Relaxed point defects in Ag2ZnSnS2Se2 (P1)

Each is one defect in a periodic cell, named by the atoms that it adds and removes. Nearby atoms may have rearranged, and its site needn't be the most stable one. Unless it was free, the lattice is the bulk crystal's, which may come from another functional.

One interstitial Sn atom (Ag12S12Se12Sn7Zn6, charge +4), relaxed in r2SCAN+rVV10:
49
Lattice="8.864 2.9869 5.4979 8.896 -2.962 -5.5629 0.0168 11.8228 0.041" pbc="T T T"
S 10.552 -1.425 -4.091
Se 7.406 1.652 -4.116
Se 7.505 7.515 -4.129
S 10.536 4.41 -3.967
Zn 5.97 3.151 -2.894
Ag 8.834 -0.125 -2.832
Ag 8.781 5.699 -2.729
Zn 6.144 8.958 -2.718
Zn 11.842 8.96 -2.712
Zn 11.82 3.021 -2.645
Se 4.395 7.583 -1.565
Se 10.345 7.474 -1.489
Se 10.355 1.536 -1.429
Se 4.416 1.742 -1.447
S 13.238 4.367 -1.403
S 7.373 10.31 -1.353
S 13.262 10.274 -1.436
S 7.238 4.333 -1.35
Sn 8.797 2.989 -0.077
Sn 14.842 3.156 -0.08
Ag 6.065 6.186 -0.087
Ag 12.201 6.244 -0.127
Sn 14.816 9.034 -0.053
Ag 11.98 0.045 -0.015
Ag 6.109 0.221 -0.043
Ag 0.165 6.155 0.002
Sn 8.875 8.955 -0.029
Sn 2.924 3.173 0.169
Sn 3.038 8.781 0.244
S 13.731 1.423 1.248
Se 10.252 4.826 1.175
S 7.502 7.553 1.415
Se 4.371 10.585 1.386
S 7.534 1.624 1.484
Se 4.42 4.719 1.451
S 13.521 7.614 1.451
Se 10.297 10.442 1.456
Zn 8.679 11.781 2.646
Ag 5.764 2.908 2.733
Zn 8.804 6.218 2.725
Ag 5.725 8.788 2.694
Ag 11.882 13.004 2.698
Ag 11.717 8.68 2.8
Sn 10.923 3.619 3.438
Se 7.389 4.621 3.948
Se 7.293 10.415 4.056
S 10.239 7.318 4.198
S 10.103 12.857 4.312
Ag 8.985 3.211 5.417

One interstitial Sn atom (Ag12S12Se12Sn7Zn6, charge +2), loosely relaxed in r2SCAN+rVV10:
49
Lattice="8.864 2.9869 5.4979 8.896 -2.962 -5.5629 0.0168 11.8228 0.041" pbc="T T T"
Se 7.363 7.439 -4.224
S 10.447 -1.449 -4.092
Se 7.308 1.493 -4.059
S 10.488 4.347 -4.043
Zn 5.835 8.754 -2.863
Zn 11.842 2.939 -2.79
Ag 8.69 5.675 -2.83
Zn 11.723 8.944 -2.773
Ag 8.704 -0.227 -2.673
Zn 5.904 2.961 -2.74
Se 10.444 7.269 -1.568
Se 4.356 1.484 -1.452
Se 10.401 1.462 -1.491
S 13.289 4.189 -1.458
Se 4.433 7.27 -1.545
S 7.387 4.149 -1.351
S 7.361 9.884 -1.442
S 13.249 10.022 -1.423
Ag 0.256 0.038 -0.058
Ag 12.195 0.069 -0.127
Ag 6.195 5.968 -0.092
Ag 12.268 6.033 -0.098
Sn 2.866 8.596 -0.077
Sn 14.798 2.936 -0.018
Sn 2.791 2.966 -0.043
Sn 9.104 3.041 -0.005
Sn 9.008 8.63 -0.042
Sn 14.82 8.788 -0.026
Ag 0.182 5.837 0.111
Ag 5.973 1.84 0.382
Sn 6.611 10.988 0.837
Se 10.249 10.465 1.22
Se 4.323 4.528 1.27
S 13.47 1.504 1.442
Se 10.46 4.67 1.367
S 7.572 7.35 1.443
Se 4.104 10.267 1.401
S 13.518 7.433 1.501
S 7.897 1.936 1.819
Ag 11.586 8.692 2.599
Ag 11.638 2.71 2.671
Zn 8.825 5.868 2.741
Ag 5.8 8.655 2.694
Zn 8.914 11.788 2.806
Ag 5.514 2.967 2.957
S 10.175 7.236 4.047
Se 7.372 4.456 4.071
Se 7.434 10.299 4.08
S 10.296 13.036 4.15

One interstitial Sn atom (Ag12S12Se12Sn7Zn6, charge +3, atomic moments summing to 0.8 μB), loosely relaxed in r2SCAN+rVV10:
49
Lattice="8.864 2.9869 5.4979 8.896 -2.962 -5.5629 0.0168 11.8228 0.041" pbc="T T T"
S 10.574 -1.398 -4.089
Se 7.4 1.639 -4.11
Se 7.501 7.486 -4.116
S 10.552 4.4 -3.977
Zn 5.978 3.154 -2.88
Ag 8.831 -0.144 -2.816
Ag 8.804 5.679 -2.725
Zn 6.132 8.947 -2.733
Zn 11.854 8.979 -2.726
Zn 11.834 3.019 -2.646
Se 4.402 7.579 -1.564
Se 4.456 1.746 -1.461
Se 10.342 7.51 -1.524
Se 10.353 1.547 -1.434
S 13.229 4.363 -1.378
S 7.355 10.292 -1.352
S 13.264 10.264 -1.412
S 7.255 4.328 -1.348
Ag 12.208 6.284 -0.15
Sn 8.809 2.995 -0.056
Sn 14.836 3.146 -0.072
Ag 6.074 6.184 -0.079
Ag 11.97 0.058 -0.003
Ag 0.107 0.246 -0.026
Ag 6.116 0.217 -0.041
Ag 0.177 6.121 0.008
Sn 8.881 8.958 -0.032
Sn 14.824 9.017 -0.042
Sn 2.953 3.177 0.153
Sn 3.019 8.79 0.208
Se 10.246 4.84 1.118
S 13.724 1.43 1.25
S 7.499 7.574 1.416
Se 4.359 10.575 1.371
S 7.547 1.611 1.489
Se 4.432 4.712 1.457
S 13.521 7.607 1.455
Se 10.289 10.447 1.466
Ag 5.774 2.88 2.739
Zn 8.796 6.185 2.685
Ag 5.703 8.777 2.703
Zn 8.688 11.789 2.69
Ag 11.838 13.027 2.672
Ag 11.712 8.675 2.808
Sn 10.874 3.682 3.418
Se 7.38 4.64 3.95
Se 7.288 10.403 4.065
S 10.233 7.282 4.178
S 10.1 12.877 4.331

S in place of one Ag atom (Ag11S13Se12Sn6Zn6, charge +1), loosely relaxed in r2SCAN+rVV10:
48
Lattice="8.864 2.9869 5.4979 8.896 -2.962 -5.5629 0.0168 11.8228 0.041" pbc="T T T"
S 10.424 -1.494 -4.199
Se 7.382 1.581 -4.129
S 10.637 4.383 -4.118
Se 7.426 7.508 -4.116
Ag 8.813 5.612 -2.856
Zn 11.663 8.831 -2.894
Ag 8.777 -0.224 -2.794
Zn 5.961 3.066 -2.8
Zn 6.003 8.885 -2.67
Zn 11.858 3.149 -2.593
Se 10.333 1.614 -1.565
Se 4.45 1.592 -1.55
Se 10.29 7.416 -1.505
Se 4.525 7.398 -1.365
S 12.967 10.281 -1.442
S 7.305 4.3 -1.349
S 13.309 4.355 -1.337
S 7.325 10.22 -1.297
Sn 14.869 2.977 -0.054
Sn 14.857 9.004 -0.056
Ag 6.095 0.235 0.006
Sn 2.894 2.901 -0.033
Sn 8.896 3.023 -0.002
Ag 0.097 6.088 -0.02
Ag 11.98 6.068 0.007
Sn 2.998 8.887 0.035
Sn 8.875 8.899 0.015
Ag 11.919 0.328 0.062
Ag 6.101 5.944 0.167
S 13.559 7.49 1.327
S 7.729 1.501 1.409
S 13.604 1.501 1.435
Se 10.334 4.552 1.424
Se 10.395 10.394 1.406
Se 4.39 10.477 1.432
S 7.639 7.435 1.502
Se 4.387 4.289 1.645
S 5.119 2.266 2.491
Ag 11.795 2.728 2.678
Ag 5.85 8.694 2.721
Ag 11.873 8.67 2.741
Zn 9.016 11.908 2.736
Zn 8.92 6.005 2.837
Se 7.265 4.555 3.845
Se 7.371 10.545 3.96
S 10.31 7.329 4.161
S 10.328 13.165 4.174
Ag 8.907 3.157 5.291

S in place of one Zn atom (Ag12S13Se12Sn6Zn5, charge +2), loosely relaxed in r2SCAN+rVV10:
48
Lattice="8.864 2.9869 5.4979 8.896 -2.962 -5.5629 0.0168 11.8228 0.041" pbc="T T T"
Se 7.355 7.508 -4.159
S 10.595 -1.501 -4.126
S 10.213 4.44 -4.149
Se 7.401 1.5 -3.988
S 11.496 3.317 -3.018
Ag 8.825 -0.377 -2.823
Zn 11.898 8.916 -2.766
Zn 5.95 3.027 -2.747
Zn 5.914 8.881 -2.742
Ag 8.686 5.875 -2.64
Se 10.336 1.69 -1.716
Se 4.458 1.571 -1.479
Se 4.422 7.391 -1.456
Se 10.434 7.456 -1.475
S 7.299 10.144 -1.357
S 13.285 10.208 -1.421
S 7.267 4.33 -1.327
S 13.391 4.397 -1.265
Ag 11.992 0.218 -0.196
Sn 3.01 8.931 -0.052
Ag 6.025 0.038 -0.019
Ag 0.169 0.162 -0.048
Sn 2.974 2.969 0.014
Sn 14.82 2.993 0.039
Sn 8.843 3.082 0.003
Sn 8.877 8.861 -0.033
Sn 14.793 8.898 -0.026
Ag 12.021 6.004 0.057
Ag 5.937 5.941 0.156
S 7.625 1.453 1.325
Se 10.324 10.526 1.26
S 13.474 1.483 1.407
S 7.639 7.367 1.416
S 13.541 7.444 1.446
Se 10.341 4.495 1.459
Se 4.395 10.337 1.493
Se 4.369 4.418 1.61
Ag 11.722 8.75 2.592
Zn 8.933 11.894 2.725
Ag 6.011 2.681 2.763
Ag 11.8 2.745 2.794
Zn 8.934 6.017 2.787
Ag 5.96 8.599 2.777
Se 7.384 4.585 4.018
Se 7.398 10.485 3.991
S 10.349 7.304 4.128
S 10.248 13.155 4.184
Ag 8.83 8.848 5.392

S in place of one Zn atom (Ag12S13Se12Sn6Zn5, charge +1, atomic moments summing to 0.8 μB), loosely relaxed in r2SCAN+rVV10:
48
Lattice="8.864 2.9869 5.4979 8.896 -2.962 -5.5629 0.0168 11.8228 0.041" pbc="T T T"
S 10.628 -1.565 -4.172
S 10.07 4.543 -4.212
Se 7.269 7.575 -4.194
Se 7.477 1.457 -3.907
Ag 8.887 -0.492 -2.852
Zn 5.956 3.025 -2.765
Zn 11.91 8.878 -2.767
Zn 5.867 8.891 -2.686
Ag 8.568 5.999 -2.64
S 11.216 3.951 -2.52
Se 10.477 1.927 -1.815
Se 4.472 1.539 -1.51
S 13.335 10.207 -1.517
S 7.267 4.331 -1.355
Se 4.464 7.354 -1.374
Se 10.43 7.447 -1.441
S 7.313 10.142 -1.33
S 13.532 4.338 -1.177
Ag 12.035 0.193 -0.263
Ag 0.197 0.071 -0.072
Sn 8.838 3.019 -0.058
Sn 14.805 8.901 -0.084
Sn 3.028 2.965 0.01
Ag 12.061 5.95 0.037
Sn 2.922 8.82 0.005
Sn 8.88 8.844 0.008
Sn 14.939 2.922 0.1
Ag 5.992 11.835 0.06
Ag 5.933 5.791 0.248
Se 10.35 10.528 1.24
S 7.611 1.44 1.327
S 13.476 1.455 1.394
Se 10.288 4.489 1.392
S 7.609 7.344 1.428
S 13.552 7.446 1.403
Se 4.368 10.264 1.499
Se 4.126 4.528 1.627
Ag 5.888 2.829 2.474
Ag 11.763 8.774 2.629
Ag 11.796 2.787 2.675
Zn 8.954 11.909 2.713
Zn 8.891 5.955 2.785
Ag 6.002 8.633 2.843
Se 7.397 4.486 4.024
S 10.374 7.215 4.049
Se 7.491 10.469 4.038
S 10.327 13.156 4.124
Ag 8.947 8.716 5.429

S in place of one Sn atom (Ag12S13Se12Sn5Zn6, charge +1, atomic moments summing to 0.7 μB), relaxed in r2SCAN+rVV10:
48
Lattice="8.864 2.9869 5.4979 8.896 -2.962 -5.5629 0.0168 11.8228 0.041" pbc="T T T"
S 10.812 -1.439 -4.166
S 10.522 4.349 -4.157
Se 7.39 7.493 -4.063
Se 7.197 1.541 -4.015
Ag 8.926 -0.215 -2.987
Zn 11.802 2.946 -2.83
Ag 8.877 5.682 -2.804
Zn 5.844 3.091 -2.667
Zn 12.042 8.874 -2.668
Zn 5.955 8.956 -2.726
Se 10.355 1.508 -1.51
S 13.224 4.225 -1.497
Se 4.434 7.503 -1.49
Se 10.366 7.536 -1.548
S 7.408 10.264 -1.462
S 7.36 4.269 -1.379
S 13.315 10.236 -1.328
Se 4.342 1.653 -1.23
Ag 5.932 5.88 -0.064
Ag 11.993 5.983 -0.101
Ag 6.106 0.063 -0.042
Ag 12.003 0.104 0.007
Ag 0.19 0.176 0.036
Sn 8.893 2.964 -0.005
Sn 14.713 2.986 -0.029
Sn 2.913 8.856 0.04
Sn 8.829 8.894 -0.034
Sn 14.829 8.91 0.036
S 2.912 2.85 0.159
S 7.452 7.386 1.29
S 7.586 1.489 1.42
Se 4.27 4.271 1.361
Se 10.272 4.556 1.413
S 13.471 7.406 1.393
Se 4.405 10.392 1.42
Se 10.239 10.458 1.413
S 13.443 1.543 1.467
Zn 8.802 6.1 2.676
Ag 11.76 8.762 2.656
Ag 5.925 2.796 2.776
Ag 11.81 2.893 2.829
Ag 5.885 8.682 2.785
Zn 8.879 11.935 2.833
S 10.135 7.484 3.895
Se 7.399 4.597 4.054
Se 7.384 10.464 4.074
S 10.28 13.204 4.19
Ag 8.897 8.834 5.5

Se in place of one Ag atom (Ag11S12Se13Sn6Zn6, charge +1), loosely relaxed in r2SCAN+rVV10:
48
Lattice="8.864 2.9869 5.4979 8.896 -2.962 -5.5629 0.0168 11.8228 0.041" pbc="T T T"
S 10.481 -1.478 -4.161
Se 7.386 1.598 -4.107
S 10.627 4.388 -4.106
Se 7.408 7.5 -4.147
Ag 8.785 5.618 -2.868
Zn 11.697 8.819 -2.859
Ag 8.807 -0.201 -2.807
Zn 5.959 3.053 -2.763
Zn 5.988 8.884 -2.706
Zn 11.866 3.12 -2.612
Se 4.418 1.586 -1.565
Se 10.328 1.625 -1.532
Se 10.286 7.4 -1.504
Se 4.493 7.422 -1.407
S 7.35 10.191 -1.357
S 7.288 4.324 -1.334
S 13.282 4.355 -1.328
S 13 10.169 -1.343
Ag 6.03 0.122 -0.104
Ag 11.961 0.289 0.014
Sn 2.927 2.92 -0.019
Sn 14.859 3.013 -0.035
Sn 8.877 3.057 -0.001
Ag 0.103 6.09 -0.009
Ag 11.956 6.058 0.027
Sn 2.971 8.881 0.023
Sn 8.884 8.904 0.005
Sn 14.83 8.947 -0.026
Ag 6.092 6.03 0.138
S 7.688 1.411 1.312
S 13.594 1.51 1.419
S 13.543 7.451 1.376
Se 4.378 10.448 1.427
Se 10.358 10.444 1.396
Se 10.312 4.542 1.461
S 7.651 7.45 1.499
Se 4.416 4.369 1.581
Se 5.365 2.298 2.508
Ag 11.783 2.699 2.671
Ag 5.826 8.657 2.71
Ag 11.835 8.709 2.692
Zn 8.967 11.895 2.787
Zn 8.943 6.06 2.86
Se 7.313 4.622 3.892
Se 7.345 10.506 3.972
S 10.34 7.354 4.18
S 10.291 13.176 4.181
Ag 8.934 3.198 5.333

Se in place of one Zn atom (Ag12S12Se13Sn6Zn5, charge +1, atomic moments summing to 0.7 μB), loosely relaxed in r2SCAN+rVV10:
48
Lattice="8.864 2.9869 5.4979 8.896 -2.962 -5.5629 0.0168 11.8228 0.041" pbc="T T T"
S 10.301 4.846 -4.244
Se 7.372 7.527 -4.16
S 10.56 -1.449 -4.095
Se 7.44 1.57 -4.102
Se 11.185 2.649 -3.282
Ag 8.762 -0.27 -2.758
Zn 5.952 2.977 -2.782
Zn 11.847 8.909 -2.776
Zn 5.954 8.886 -2.723
Ag 8.637 5.877 -2.579
Se 4.468 1.479 -1.545
Se 4.434 7.444 -1.45
S 13.209 4.149 -1.385
Se 10.412 7.468 -1.432
S 13.274 10.136 -1.386
Se 10.328 1.302 -1.272
S 7.284 4.229 -1.323
S 7.322 10.131 -1.317
Sn 2.944 2.865 -0.091
Ag 12.236 6.043 -0.114
Sn 2.987 9.029 -0.085
Ag 0.23 0.128 -0.049
Ag 6.12 0.097 -0.011
Sn 14.834 3.048 -0.047
Ag 0.259 6.021 0.023
Ag 6.185 6.087 -0.008
Sn 8.896 8.883 0.04
Sn 14.842 8.881 -0.006
Sn 8.851 2.985 0.061
Ag 12.259 11.864 0.129
Se 10.306 4.643 1.273
Se 4.314 4.516 1.398
Se 4.415 10.448 1.446
Se 10.306 10.497 1.398
S 7.526 1.527 1.482
S 13.6 1.571 1.462
S 7.572 7.484 1.524
S 13.546 7.453 1.47
Ag 11.722 2.85 2.522
Zn 8.871 5.99 2.729
Ag 11.732 8.717 2.696
Ag 5.811 2.821 2.832
Zn 8.873 11.907 2.793
Ag 5.723 8.631 2.882
Se 7.413 4.549 4.032
Se 7.405 10.396 4.046
S 10.299 13.266 4.032
S 10.299 7.235 4.103

Ag in place of one S atom (Ag13S11Se12Sn6Zn6, charge +1), loosely relaxed in r2SCAN+rVV10:
48
Lattice="8.864 2.9869 5.4979 8.896 -2.962 -5.5629 0.0168 11.8228 0.041" pbc="T T T"
Se 7.245 1.718 -4.177
S 10.61 4.45 -4.116
Se 7.381 7.424 -4.031
Ag 10.158 9.861 -3.51
Zn 11.948 3.009 -2.847
Ag 8.812 5.518 -2.809
Zn 5.874 8.92 -2.803
Zn 5.774 3.059 -2.697
Ag 8.504 0.198 -2.535
Zn 12.352 8.629 -2.525
Se 10.281 7.655 -1.763
Se 10.415 1.618 -1.518
S 13.248 4.343 -1.46
Se 4.453 7.479 -1.468
S 7.394 10.15 -1.479
Se 4.361 1.616 -1.36
S 7.269 4.29 -1.358
S 13.393 10.243 -1.37
Ag 6.244 0.192 -0.22
Ag 11.923 6.16 -0.209
Ag 11.997 0.077 -0.057
Sn 14.753 3.054 -0.052
Sn 8.877 3.03 -0.037
Ag 0.218 6.032 -0.049
Sn 2.958 8.902 0.003
Sn 8.899 8.937 0.015
Sn 14.87 8.867 0.012
Ag 5.975 5.95 0.081
Sn 2.614 2.665 0.288
Se 10.334 4.612 1.306
Se 4.545 10.44 1.289
S 7.635 1.512 1.404
S 13.48 1.54 1.363
Se 4.245 4.388 1.358
S 7.631 7.379 1.354
S 13.437 7.443 1.36
Se 10.363 10.411 1.442
Ag 5.906 2.843 2.641
Ag 11.821 2.919 2.698
Zn 8.97 6.067 2.744
Ag 5.918 8.643 2.688
Zn 8.943 11.928 2.765
Ag 11.785 8.618 2.854
Se 7.365 4.66 3.966
Se 7.423 10.462 4.007
S 10.342 13.233 4.111
S 10.306 7.197 4.219
Ag 8.721 2.912 5.242

Ag in place of one S atom (Ag13S11Se12Sn6Zn6, charge -1), loosely relaxed in r2SCAN+rVV10:
48
Lattice="8.864 2.9869 5.4979 8.896 -2.962 -5.5629 0.0168 11.8228 0.041" pbc="T T T"
Ag 9.547 -2.428 -4.857
Se 7.444 7.623 -4.167
Se 7.551 1.34 -4.067
S 10.572 4.455 -4.066
Ag 11.566 -0.457 -3.785
Zn 6.17 2.987 -2.885
Zn 11.987 3.017 -2.82
Ag 8.852 5.834 -2.823
Ag 9.144 -0.699 -2.705
Zn 5.966 8.937 -2.723
Zn 11.348 9.039 -2.671
Se 4.691 1.595 -1.595
Se 10.354 1.552 -1.597
S 7.436 4.293 -1.433
Se 4.445 7.52 -1.44
S 13.208 10.143 -1.45
S 13.254 4.308 -1.316
S 7.274 10.252 -1.282
Se 10.302 7.417 -1.209
Sn 2.208 2.159 -0.936
Ag 11.98 0.073 -0.112
Ag 6.033 5.843 -0.071
Sn 8.889 2.93 -0.015
Sn 14.826 2.971 -0.022
Sn 14.842 9.002 -0.046
Ag 0.237 5.907 0.053
Sn 2.934 8.925 0.063
Sn 8.738 8.918 0.135
Ag 12.012 5.939 0.222
Ag 5.968 11.911 0.202
Se 4.141 4.49 1.196
S 13.498 1.445 1.349
S 13.674 7.444 1.409
S 7.29 7.453 1.427
Se 10.24 10.508 1.437
S 7.527 1.563 1.483
Se 10.202 4.491 1.547
Se 4.133 10.568 1.598
Ag 11.89 8.758 2.601
Ag 5.675 2.971 2.67
Zn 8.637 6.128 2.73
Ag 11.923 2.72 2.79
Ag 5.745 8.878 2.86
Zn 8.892 12.026 2.852
S 10.221 7.391 3.84
Se 7.458 4.477 4.144
Se 7.467 10.491 4.116
S 10.262 13.291 4.28

Ag in place of one S atom (Ag13S11Se12Sn6Zn6, charge -3), relaxed in r2SCAN+rVV10:
48
Lattice="8.864 2.9869 5.4979 8.896 -2.962 -5.5629 0.0168 11.8228 0.041" pbc="T T T"
S 10.323 4.451 -4.523
S 10.769 -1.5 -4.219
Se 7.356 7.387 -3.988
Se 7.614 1.547 -3.885
Zn 11.714 3.492 -2.946
Zn 12.187 8.906 -2.946
Ag 9.09 -0.412 -2.751
Zn 6.068 3.067 -2.812
Ag 9.006 5.647 -2.694
Zn 5.957 8.965 -2.651
Ag 13.846 4.762 -2.169
Se 10.457 7.666 -1.866
Se 4.505 1.617 -1.57
Se 10.387 1.701 -1.468
Se 4.533 7.376 -1.425
S 7.427 10.168 -1.391
S 13.316 10.288 -1.428
S 7.282 4.412 -1.314
Ag 12.226 6.413 -0.523
Ag 12.04 3.723 -0.417
Ag 6.069 0.028 -0.109
Sn 3.03 3.07 -0.059
Sn 2.997 8.901 -0.074
Sn 14.852 8.978 -0.079
Sn 8.737 2.976 0.007
Sn 14.801 3.178 0.037
Ag 11.96 0.076 0.062
Sn 8.668 8.435 0.06
Ag 0.402 11.603 0.209
Ag 6.218 6.117 0.278
Se 10.067 4.722 1.317
S 13.575 7.411 1.319
Se 10.161 10.388 1.265
S 7.474 1.508 1.446
Se 4.608 10.193 1.428
S 13.518 1.462 1.478
Se 4.242 4.642 1.534
S 7.069 7.429 2.225
Ag 11.762 2.998 2.424
Ag 11.785 8.8 2.551
Zn 8.92 11.842 2.728
Ag 5.942 3.06 2.824
Zn 8.594 5.958 3.04
Se 7.21 10.489 3.849
S 10.344 7.247 3.99
S 10.41 13.195 3.962
Se 7.522 4.365 4.457
Ag 8.726 8.823 5.216

Ag in place of one S atom (Ag13S11Se12Sn6Zn6, charge -2, atomic moments summing to 0.7 μB), relaxed in r2SCAN+rVV10:
48
Lattice="8.864 2.9869 5.4979 8.896 -2.962 -5.5629 0.0168 11.8228 0.041" pbc="T T T"
S 10.398 4.455 -4.414
S 10.762 -1.497 -4.161
Se 7.519 1.541 -3.995
Se 7.359 7.439 -4.007
Zn 11.732 3.279 -2.964
Zn 12.141 8.869 -2.889
Ag 8.996 -0.367 -2.834
Zn 6.032 3.025 -2.777
Ag 8.921 5.666 -2.73
Zn 5.957 9.023 -2.698
Ag 13.808 4.8 -2.183
Se 10.464 7.575 -1.799
Se 4.509 1.569 -1.505
Se 10.333 1.701 -1.522
Se 4.528 7.42 -1.485
S 7.404 10.209 -1.407
S 13.307 10.256 -1.407
S 7.258 4.4 -1.324
Ag 12.038 3.687 -0.406
Ag 12.208 6.404 -0.384
Sn 14.815 3.166 -0.106
Sn 3.026 8.899 -0.054
Sn 14.868 8.967 -0.063
Ag 11.964 0.107 0.012
Sn 3.012 3.039 -0.046
Sn 8.723 2.999 0.004
Ag 6.079 11.806 0.017
Sn 8.661 8.488 0.072
Ag 6.227 6.21 0.203
Ag 0.396 11.674 0.204
Se 10.09 4.718 1.303
Se 10.197 10.414 1.262
S 13.535 1.539 1.378
S 13.59 7.42 1.371
S 7.521 1.492 1.451
Se 4.329 4.618 1.464
Se 4.609 10.129 1.535
S 7.054 7.437 2.219
Ag 11.782 2.997 2.427
Ag 11.755 8.774 2.56
Zn 8.979 11.863 2.746
Ag 5.917 2.96 2.803
Zn 8.616 5.988 3.004
Se 7.269 10.494 3.868
S 10.333 7.246 4.027
S 10.436 13.225 4.016
Se 7.508 4.362 4.374
Ag 8.818 8.915 5.28

Ag in place of one Se atom (Ag13S12Se11Sn6Zn6, charge +1), loosely relaxed in r2SCAN+rVV10:
48
Lattice="8.864 2.9869 5.4979 8.896 -2.962 -5.5629 0.0168 11.8228 0.041" pbc="T T T"
Ag 8.954 3.156 -5.425
Se 7.287 1.489 -4.271
Se 7.287 7.501 -4.165
S 10.492 -1.441 -4.125
S 10.575 4.483 -4.078
Zn 5.936 2.955 -2.884
Ag 8.789 5.771 -2.852
Ag 8.743 -0.13 -2.85
Zn 5.917 8.993 -2.752
Zn 11.837 3.067 -2.729
Zn 11.762 8.896 -2.735
Se 4.455 1.557 -1.502
Se 10.312 1.593 -1.491
S 7.283 4.291 -1.462
Se 10.33 7.42 -1.395
Se 4.495 7.496 -1.445
S 7.299 10.263 -1.354
S 13.241 4.186 -1.3
S 13.122 10.199 -1.34
Sn 15.045 2.739 -0.374
Sn 8.78 3.011 -0.073
Ag 11.949 0.186 0.033
Sn 2.979 2.96 0.015
Ag 6.131 5.992 0.012
Sn 2.984 8.891 0.039
Sn 14.715 8.889 -0.048
Sn 8.832 8.956 -0.022
Ag 6.084 0.174 0.072
Ag 11.931 5.849 0.106
Ag 0.291 11.724 0.156
S 13.624 1.525 1.267
S 13.456 7.414 1.416
Se 10.279 10.447 1.43
S 7.585 1.586 1.525
Se 4.366 4.547 1.461
S 7.508 7.513 1.472
Se 4.354 10.476 1.466
Se 10.07 4.416 1.685
Ag 5.615 2.57 2.581
Ag 11.951 2.706 2.631
Zn 9.148 6.457 2.589
Ag 11.805 8.751 2.768
Zn 8.899 11.891 2.82
Ag 5.691 8.684 2.877
Ag 7.778 4.287 3.446
Se 7.341 10.474 4.028
S 10.358 13.179 4.088
S 10.311 7.394 4.269

Ag in place of one Se atom (Ag13S12Se11Sn6Zn6, charge -1), loosely relaxed in r2SCAN+rVV10:
48
Lattice="8.864 2.9869 5.4979 8.896 -2.962 -5.5629 0.0168 11.8228 0.041" pbc="T T T"
Ag 8.882 3.059 -5.342
Se 7.243 7.501 -4.299
S 10.318 -1.684 -4.204
S 10.749 4.317 -4.119
Se 7.269 1.579 -3.925
Ag 8.9 5.761 -3.165
Ag 8.949 -0.142 -2.837
Zn 11.585 8.761 -2.827
Zn 5.864 8.992 -2.846
Zn 5.851 3.061 -2.637
Zn 12.208 3.19 -2.547
Se 4.473 7.407 -1.607
Se 10.44 1.715 -1.537
S 7.437 4.403 -1.504
S 13.064 10.066 -1.481
S 7.211 10.312 -1.488
Se 10.227 7.32 -1.359
Se 4.22 2.02 -1.233
S 13.243 4.479 -0.977
Ag 5.693 0.147 -0.168
Ag 12.134 0.182 -0.172
Sn 15.078 2.928 -0.153
Sn 8.721 8.999 -0.155
Sn 8.778 2.973 -0.087
Ag 5.987 5.884 -0.12
Sn 3 8.784 -0.063
Sn 14.666 8.835 -0.123
Sn 2.656 3.447 0.5
Ag 11.556 5.778 0.527
S 7.554 1.308 1.206
Se 10.297 10.477 1.172
S 13.512 1.606 1.314
S 7.376 7.58 1.279
S 13.454 7.384 1.379
Se 4.296 10.366 1.441
Se 9.765 4.273 1.942
Se 5.019 4.731 2.006
Zn 9.121 6.592 2.314
Ag 5.706 2.284 2.451
Ag 11.697 8.706 2.581
Zn 8.953 11.857 2.651
Ag 12.237 3.044 2.881
Ag 5.748 8.703 2.968
Ag 7.431 4.53 3.394
S 10.488 13.097 3.902
Se 7.438 10.503 4.023
S 10.094 7.518 4.057
Ag 9.113 14.548 5.364

Ag in place of one Se atom (Ag13S12Se11Sn6Zn6, charge -3), loosely relaxed in r2SCAN+rVV10:
48
Lattice="8.864 2.9869 5.4979 8.896 -2.962 -5.5629 0.0168 11.8228 0.041" pbc="T T T"
Ag 8.944 2.871 -5.513
Se 7.391 7.742 -4.35
S 10.334 -1.757 -4.188
S 10.61 4.314 -4.119
Se 7.282 1.493 -3.986
Ag 8.78 5.826 -3.095
Ag 8.839 -0.302 -2.801
Zn 11.676 8.808 -2.804
Zn 5.877 8.94 -2.762
Zn 5.949 2.927 -2.583
Zn 12.076 3.192 -2.599
Se 10.454 1.569 -1.604
Se 4.438 7.359 -1.513
S 7.487 4.317 -1.439
Se 10.259 7.393 -1.422
S 13.147 10.137 -1.443
S 7.245 10.175 -1.292
Se 4.284 1.924 -1.16
S 13.25 4.53 -1.168
Ag 5.874 0.157 -0.05
Ag 12.209 0.268 -0.072
Sn 14.79 2.803 -0.055
Sn 9.013 3.003 -0.073
Ag 6.12 5.984 -0.082
Sn 14.849 8.993 -0.078
Sn 2.974 8.792 0.019
Ag 12.081 6.37 0.14
Sn 8.774 8.848 0.067
Sn 2.57 3.419 0.454
Se 10.332 10.498 1.244
S 7.724 1.422 1.291
Se 10.56 4.453 1.29
S 7.669 7.241 1.475
S 13.729 7.559 1.537
Se 4.372 10.32 1.51
S 13.327 1.615 1.691
Se 4.834 4.747 1.86
Ag 5.563 2.23 2.184
Ag 11.717 8.629 2.532
Ag 5.945 8.454 2.753
Zn 8.998 11.858 2.768
Zn 9.086 5.543 2.939
Ag 11.755 2.989 3.2
Ag 6.911 4.41 3.33
S 10.142 7.337 3.887
Se 7.398 10.467 4.003
S 10.217 13.105 4.289
Ag 8.968 3.63 4.823
